Relaxed structures from a DFT study of HF adsorbed on bare amorphous InGaZnO4

They can include metastable forms and reference structures, such as a clean host or a free molecule. Learned potentials proposed many of the starting structures, and made any amorphous part.

A slab (FGa12H7In12O51Zn12), relaxed in r2SCAN+rVV10 with the first 49 atoms held:
95
Lattice="10.829 0 0 0.3179 10.7511 0 0 0 28" pbc="T T F"
H 6.159 1.301 5.038
H 9.985 6.903 5
O 6.706 1.677 5.732
H 1.831 8.44 5.737
O 10.09 6.826 5.95
H 6.772 5.285 6.134
O 8.868 9.608 6.05
O 2.513 8.651 6.381
H 3.297 10.146 6.561
Zn 3.717 7.121 6.902
Zn 6.086 3.032 7.03
O 6.423 4.947 6.963
O 2.601 5.678 7.016
In 7.698 0.346 7.124
Zn 0.766 6.134 7.088
Ga 9.493 8.29 7.071
O 3.888 10.652 7.162
O 5.386 7.717 7.442
O 4.489 2.702 8.114
O 0.259 7.92 8.051
O 1.716 3.176 8.243
Zn 1.709 9.127 8.236
Ga 4.83 9.322 8.173
O 7.258 2.042 8.269
In 2.622 1.39 8.402
H 9.552 5.044 8.396
O 10.501 5.272 8.447
O 8.415 7.617 8.45
O 6.345 10.305 8.376
In 3.377 4.463 8.578
In 6.727 6.307 8.645
O 9.246 10.389 8.787
O 0.994 0.127 8.881
O 3.435 8.629 9.243
In 5.629 1.426 9.6
O 8.09 4.944 9.619
O 4.987 5.459 9.582
Ga 10.218 0.599 9.681
O 9.913 2.411 9.734
Zn 8.079 2.971 9.749
In 10.23 7.105 9.838
In 7.68 9.351 9.783
In 0.573 3.853 9.89
O 3.678 0.929 10.12
O 2.184 5.177 10.183
Zn 4.381 7.154 10.381
O 6.287 7.765 10.385
O 6.467 2.804 10.964
Zn 2.419 8.977 10.968
O 0.6 8.444 10.931
O 6.55 0.067 11.005
O 10.414 5.49 11.193
O 8.826 8.268 11.167
Zn 5.681 4.552 11.284
O 1.495 2.468 11.421
Ga 8.684 4.97 11.436
O 9.906 0.304 11.497
Ga 2.922 1.267 11.776
O 3.254 7.349 11.933
Ga 7.09 7.516 12.141
Ga 10.189 9.244 12.053
In 2.37 5.455 12.221
O 7.144 5.648 12.166
O 2.816 10.294 12.27
O 9.005 3.373 12.402
In 10.611 1.99 12.563
O 4.242 4.574 12.588
In 6.405 1.164 12.688
O 4.34 1.68 12.897
O 5.749 8.445 13.251
Zn 3.836 8.462 13.475
O 8.317 7.859 13.556
O 10.678 9.653 13.747
Ga 4.656 3.29 13.837
O 1.235 4.796 13.812
O 6.495 2.905 13.945
O 1.168 1.495 14.039
Zn 1.811 10.394 13.956
Ga 8.181 3.498 14.09
O 7.589 10.694 14.217
Ga 7.028 8.967 14.505
O 9.289 2.057 14.713
O 2.452 8.784 14.743
O 8.79 5.067 14.785
Zn 9.116 0.027 14.86
In 1.887 3.1 15.133
Ga 10.702 5.147 15.06
Ga 8.576 6.925 15.158
Zn 0.628 8.447 15.24
H 9.955 2.489 15.338
O 3.818 3.335 15.407
O 10.417 6.891 15.541
O 0.159 3.643 16.03
O 7.365 7.974 15.997
F 10.435 9.899 16.254

A slab (FGa12H7In12O51Zn12), relaxed in r2SCAN+rVV10 with the first 49 atoms held:
95
Lattice="10.829 0 0 0.3179 10.7511 0 0 0 28" pbc="T T F"
H 6.159 1.301 5.038
H 9.985 6.903 5
O 6.706 1.677 5.732
H 1.831 8.44 5.737
O 10.09 6.826 5.95
H 6.772 5.285 6.134
O 8.868 9.608 6.05
O 2.513 8.651 6.381
H 3.297 10.146 6.561
Zn 3.717 7.121 6.902
Zn 6.086 3.032 7.03
O 6.423 4.947 6.963
O 2.601 5.678 7.016
In 7.698 0.346 7.124
Zn 0.766 6.134 7.088
Ga 9.493 8.29 7.071
O 3.888 10.652 7.162
O 5.386 7.717 7.442
O 4.489 2.702 8.114
O 0.259 7.92 8.051
O 1.716 3.176 8.243
Zn 1.709 9.127 8.236
Ga 4.83 9.322 8.173
O 7.258 2.042 8.269
In 2.622 1.39 8.402
H 9.552 5.044 8.396
O 10.501 5.272 8.447
O 8.415 7.617 8.45
O 6.345 10.305 8.376
In 3.377 4.463 8.578
In 6.727 6.307 8.645
O 9.246 10.389 8.787
O 0.994 0.127 8.881
O 3.435 8.629 9.243
In 5.629 1.426 9.6
O 8.09 4.944 9.619
O 4.987 5.459 9.582
Ga 10.218 0.599 9.681
O 9.913 2.411 9.734
Zn 8.079 2.971 9.749
In 10.23 7.105 9.838
In 7.68 9.351 9.783
In 0.573 3.853 9.89
O 3.678 0.929 10.12
O 2.184 5.177 10.183
Zn 4.381 7.154 10.381
O 6.287 7.765 10.385
O 6.467 2.804 10.964
Zn 2.419 8.977 10.968
O 6.573 0.068 11.003
O 0.622 8.398 10.994
O 1.511 2.423 11.218
O 10.423 5.526 11.204
O 8.841 8.301 11.177
Zn 5.712 4.557 11.269
Ga 8.691 5.001 11.412
O 9.969 0.274 11.534
Ga 2.89 1.229 11.849
O 3.261 7.291 11.931
Ga 7.15 7.514 12.113
Ga 10.238 9.231 12.095
In 2.442 5.366 12.216
O 7.162 5.66 12.17
O 9.008 3.395 12.278
O 3.008 10.168 12.314
In 10.69 2.078 12.484
O 4.321 4.572 12.613
In 6.384 1.156 12.675
O 4.365 1.689 12.923
O 5.882 8.404 13.265
Zn 3.969 8.544 13.295
O 8.447 7.775 13.533
O 1.558 1.469 13.569
O 1.259 4.49 13.704
Ga 4.719 3.296 13.87
O 10.741 9.572 13.88
O 6.57 2.858 13.975
Ga 8.306 3.35 14.009
Zn 2.016 10.433 14.189
O 7.593 10.629 14.193
Zn 9.142 0.168 14.401
O 9.554 2.008 14.406
Ga 7.17 8.87 14.524
O 2.624 8.695 14.684
O 8.943 4.896 14.822
Zn 0.932 8.041 14.794
Ga 10.838 4.978 14.91
Ga 8.718 6.785 15.078
In 2.038 2.622 15.211
O 3.846 3.398 15.419
O 10.6 6.745 15.383
O 7.589 7.866 15.996
F 1.659 0.766 16.071
O 0.507 3.728 16.224
H 10.604 3.15 16.472

A slab (FGa12H7In12O51Zn12), relaxed in r2SCAN+rVV10 with the first 49 atoms held:
95
Lattice="10.829 0 0 0.3179 10.7511 0 0 0 28" pbc="T T F"
H 6.159 1.301 5.038
H 9.985 6.903 5
O 6.706 1.677 5.732
H 1.831 8.44 5.737
O 10.09 6.826 5.95
H 6.772 5.285 6.134
O 8.868 9.608 6.05
O 2.513 8.651 6.381
H 3.297 10.146 6.561
Zn 3.717 7.121 6.902
Zn 6.086 3.032 7.03
O 6.423 4.947 6.963
O 2.601 5.678 7.016
In 7.698 0.346 7.124
Zn 0.766 6.134 7.088
Ga 9.493 8.29 7.071
O 3.888 10.652 7.162
O 5.386 7.717 7.442
O 4.489 2.702 8.114
O 0.259 7.92 8.051
O 1.716 3.176 8.243
Zn 1.709 9.127 8.236
Ga 4.83 9.322 8.173
O 7.258 2.042 8.269
In 2.622 1.39 8.402
H 9.552 5.044 8.396
O 10.501 5.272 8.447
O 8.415 7.617 8.45
O 6.345 10.305 8.376
In 3.377 4.463 8.578
In 6.727 6.307 8.645
O 9.246 10.389 8.787
O 0.994 0.127 8.881
O 3.435 8.629 9.243
In 5.629 1.426 9.6
O 8.09 4.944 9.619
O 4.987 5.459 9.582
Ga 10.218 0.599 9.681
O 9.913 2.411 9.734
Zn 8.079 2.971 9.749
In 10.23 7.105 9.838
In 7.68 9.351 9.783
In 0.573 3.853 9.89
O 3.678 0.929 10.12
O 2.184 5.177 10.183
Zn 4.381 7.154 10.381
O 6.287 7.765 10.385
O 6.467 2.804 10.964
Zn 2.419 8.977 10.968
O 6.551 0.069 10.998
O 0.612 8.408 10.98
O 10.432 5.52 11.19
O 8.837 8.294 11.175
Zn 5.696 4.568 11.279
O 1.495 2.492 11.432
Ga 8.7 4.99 11.427
O 9.968 0.295 11.529
Ga 2.878 1.265 11.762
O 3.241 7.312 11.92
Ga 7.119 7.509 12.12
Ga 10.223 9.251 12.074
In 2.346 5.409 12.231
O 7.149 5.652 12.155
O 9.023 3.402 12.307
O 2.777 10.3 12.258
O 4.224 4.493 12.549
In 6.479 1.214 12.643
In 10.669 2.012 12.66
O 4.339 1.607 12.957
O 5.775 8.359 13.213
Zn 3.901 8.448 13.411
O 8.329 7.835 13.556
O 1.2 4.742 13.826
H 4.16 0.703 13.884
O 6.534 2.913 13.908
Ga 4.705 3.313 13.862
O 10.641 9.588 13.862
O 1.381 1.498 14.048
Ga 8.283 3.401 14.043
Zn 2.074 10.426 14.125
O 7.459 10.641 14.187
Zn 9.007 0.1 14.438
O 9.366 1.938 14.387
Ga 6.977 8.902 14.516
O 2.453 8.64 14.631
F 4.336 10.667 14.593
O 8.83 4.966 14.832
Zn 0.738 8.057 14.783
Ga 8.541 6.828 15.105
In 1.933 3.104 15.244
Ga 10.723 5.073 15.18
O 3.891 3.336 15.426
O 10.386 6.865 15.509
O 7.346 7.879 15.978
O 0.46 3.87 16.358

A slab (FGa12H7In12O51Zn12), relaxed in r2SCAN+rVV10 with the first 49 atoms held:
95
Lattice="10.829 0 0 0.3179 10.7511 0 0 0 28" pbc="T T F"
H 6.159 1.301 5.038
H 9.985 6.903 5
O 6.706 1.677 5.732
H 1.831 8.44 5.737
O 10.09 6.826 5.95
H 6.772 5.285 6.134
O 8.868 9.608 6.05
O 2.513 8.651 6.381
H 3.297 10.146 6.561
Zn 3.717 7.121 6.902
Zn 6.086 3.032 7.03
O 6.423 4.947 6.963
O 2.601 5.678 7.016
In 7.698 0.346 7.124
Zn 0.766 6.134 7.088
Ga 9.493 8.29 7.071
O 3.888 10.652 7.162
O 5.386 7.717 7.442
O 4.489 2.702 8.114
O 0.259 7.92 8.051
O 1.716 3.176 8.243
Zn 1.709 9.127 8.236
Ga 4.83 9.322 8.173
O 7.258 2.042 8.269
In 2.622 1.39 8.402
H 9.552 5.044 8.396
O 10.501 5.272 8.447
O 8.415 7.617 8.45
O 6.345 10.305 8.376
In 3.377 4.463 8.578
In 6.727 6.307 8.645
O 9.246 10.389 8.787
O 0.994 0.127 8.881
O 3.435 8.629 9.243
In 5.629 1.426 9.6
O 8.09 4.944 9.619
O 4.987 5.459 9.582
Ga 10.218 0.599 9.681
O 9.913 2.411 9.734
Zn 8.079 2.971 9.749
In 10.23 7.105 9.838
In 7.68 9.351 9.783
In 0.573 3.853 9.89
O 3.678 0.929 10.12
O 2.184 5.177 10.183
Zn 4.381 7.154 10.381
O 6.287 7.765 10.385
O 6.467 2.804 10.964
Zn 2.419 8.977 10.968
O 0.602 8.449 10.929
O 6.552 0.06 11.005
O 10.429 5.533 11.195
O 8.816 8.297 11.219
Zn 5.688 4.55 11.289
O 1.499 2.454 11.418
Ga 8.702 4.98 11.423
O 9.97 0.309 11.509
Ga 2.932 1.266 11.805
O 3.233 7.313 11.921
Ga 7.103 7.49 12.1
Ga 10.231 9.283 12.056
In 2.37 5.387 12.231
O 7.158 5.649 12.162
O 9.041 3.415 12.327
O 2.897 10.249 12.292
O 4.266 4.576 12.605
In 6.438 1.203 12.662
In 10.66 2.001 12.651
O 4.376 1.692 12.885
O 5.773 8.33 13.289
Zn 3.855 8.466 13.386
O 8.303 7.785 13.591
Ga 4.71 3.288 13.849
O 1.228 4.697 13.818
O 10.73 9.608 13.796
O 6.555 2.917 13.929
O 1.41 1.499 14.007
Zn 1.894 10.402 14.002
Ga 8.304 3.36 14.058
O 7.514 10.674 14.196
O 9.396 1.913 14.392
Ga 7.067 8.962 14.428
O 2.509 8.745 14.724
Zn 9.093 0.098 14.824
O 8.875 4.933 14.872
Zn 0.738 8.196 14.931
Ga 8.68 6.773 15.047
In 1.98 3.057 15.238
Ga 10.801 5.029 15.188
O 3.927 3.336 15.44
O 10.468 6.831 15.513
O 7.517 7.959 16.037
F 9.477 9.621 16.258
O 0.525 3.837 16.377
H 8.166 8.568 16.481

A slab (FGa12H7In12O51Zn12), relaxed in r2SCAN+rVV10 with the first 49 atoms held:
95
Lattice="10.829 0 0 0.3179 10.7511 0 0 0 28" pbc="T T F"
H 6.159 1.301 5.038
H 9.985 6.903 5
O 6.706 1.677 5.732
H 1.831 8.44 5.737
O 10.09 6.826 5.95
H 6.772 5.285 6.134
O 8.868 9.608 6.05
O 2.513 8.651 6.381
H 3.297 10.146 6.561
Zn 3.717 7.121 6.902
Zn 6.086 3.032 7.03
O 6.423 4.947 6.963
O 2.601 5.678 7.016
In 7.698 0.346 7.124
Zn 0.766 6.134 7.088
Ga 9.493 8.29 7.071
O 3.888 10.652 7.162
O 5.386 7.717 7.442
O 4.489 2.702 8.114
O 0.259 7.92 8.051
O 1.716 3.176 8.243
Zn 1.709 9.127 8.236
Ga 4.83 9.322 8.173
O 7.258 2.042 8.269
In 2.622 1.39 8.402
H 9.552 5.044 8.396
O 10.501 5.272 8.447
O 8.415 7.617 8.45
O 6.345 10.305 8.376
In 3.377 4.463 8.578
In 6.727 6.307 8.645
O 9.246 10.389 8.787
O 0.994 0.127 8.881
O 3.435 8.629 9.243
In 5.629 1.426 9.6
O 8.09 4.944 9.619
O 4.987 5.459 9.582
Ga 10.218 0.599 9.681
O 9.913 2.411 9.734
Zn 8.079 2.971 9.749
In 10.23 7.105 9.838
In 7.68 9.351 9.783
In 0.573 3.853 9.89
O 3.678 0.929 10.12
O 2.184 5.177 10.183
Zn 4.381 7.154 10.381
O 6.287 7.765 10.385
O 6.467 2.804 10.964
Zn 2.419 8.977 10.968
O 0.606 8.438 10.924
O 6.539 0.059 11.012
O 10.43 5.517 11.203
O 8.821 8.271 11.179
Zn 5.707 4.555 11.264
Ga 8.692 4.991 11.427
O 9.919 0.288 11.49
O 1.481 2.473 11.463
Ga 2.92 1.271 11.786
O 3.251 7.338 11.935
Ga 10.2 9.239 12.046
Ga 7.1 7.517 12.141
In 2.396 5.439 12.203
O 7.146 5.657 12.159
O 9.024 3.396 12.318
O 2.855 10.28 12.265
In 10.593 1.945 12.624
O 4.268 4.585 12.58
In 6.393 1.114 12.719
O 4.336 1.699 12.923
O 5.764 8.412 13.27
Zn 3.856 8.41 13.491
O 8.339 7.815 13.573
O 10.705 9.643 13.738
Ga 4.735 3.32 13.826
O 1.271 4.737 13.815
O 6.538 2.872 13.948
Zn 1.849 10.329 13.943
O 1.292 1.442 14.031
Ga 8.268 3.374 14.033
O 7.564 10.642 14.255
O 9.411 1.992 14.503
Ga 7.048 8.91 14.54
O 2.448 8.709 14.742
Zn 9.134 0.08 14.819
O 8.852 4.972 14.778
In 2.013 3.04 15.009
Ga 10.725 5.149 14.961
Ga 8.573 6.843 15.149
Zn 0.596 8.446 15.233
O 3.886 3.455 15.403
O 10.43 6.846 15.536
H 10.455 2.989 15.899
O 7.346 7.855 16.003
O 0.3 3.678 16.095
F 10.378 9.859 16.238
